Relaxed crystal structures

Ti2ZnN (P63/mmc), relaxed in PBE:
{"group": "P6_3/mmc", "cell": {"a": 3.022, "c": 13.387}, "sites": [["Ti", "4f", "1/3", "2/3", 0.0838], ["Zn", "2d", "1/3", "2/3", 0.75], ["N", "2a", 0, 0, 0]]}

V2ZnB2 (P-6m2), relaxed in PBE:
{"group": "P-6m2", "cell": {"a": 2.972, "c": 7.095}, "sites": [["V", "2g", 0, 0, 0.3016], ["Zn", "1c", "1/3", "2/3", 0], ["B", "1d", "1/3", "2/3", 0.5], ["B", "1f", "2/3", "1/3", 0.5]]}

Zn2AlSi2N5 (P21), relaxed in PBE:
{"group": "P2_1", "cell": {"a": 8.298, "b": 5.099, "c": 5.281, "beta": 108.62}, "sites": [["Al", "2a", 0.0039, 0, 0.834], ["Si", "2a", 0.1999, 0.0083, 0.4195], ["Si", "2a", 0.3996, -0.0016, 0.0246], ["Zn", "2a", 0.6003, 0.0004, 0.6334], ["Zn", "2a", 0.7985, -0.0023, 0.2372], ["N", "2a", 0.9786, 0.3716, 0.8207], ["N", "2a", 0.1858, 0.3467, 0.4042], ["N", "2a", 0.4244, 0.3417, 0.0192], ["N", "2a", 0.622, 0.4031, 0.6674], ["N", "2a", 0.7876, 0.4087, 0.2458]]}

ZnSiN2 (I-42d), relaxed in PBE:
{"group": "I-42d", "cell": {"a": 4.478, "c": 8.379}, "sites": [["Zn", "4a", 0, 0, 0], ["Si", "4b", 0, 0, 0.5], ["N", "8d", 0.3066, 0.25, 0.125]]}

Zn2AlSi2N5 (C2221), relaxed in PBE:
{"group": "C222_1", "cell": {"a": 21.153, "b": 4.431, "c": 4.49}, "sites": [["Al", "4a", 0.7513, 0, 0], ["Si", "4a", 0.9501, 0, 0], ["Zn", "4a", 0.149, 0, 0], ["Si", "4a", 0.3507, 0, 0], ["Zn", "4a", 0.549, 0, 0], ["N", "8c", 0.8001, 0.2838, 0.2274], ["N", "8c", 0.9009, 0.2533, 0.8027], ["N", "4b", 0, 0.1923, 0.25]]}

ZnTiN2 (Pna21), relaxed in PBE:
{"group": "Pna2_1", "cell": {"a": 5.691, "b": 6.57, "c": 5.237}, "sites": [["Zn", "4a", 0.0872, 0.6238, 0], ["Ti", "4a", 0.083, 0.1258, -0.0007], ["N", "4a", 0.0699, 0.114, 0.3684], ["N", "4a", 0.0904, 0.6357, 0.3948]]}
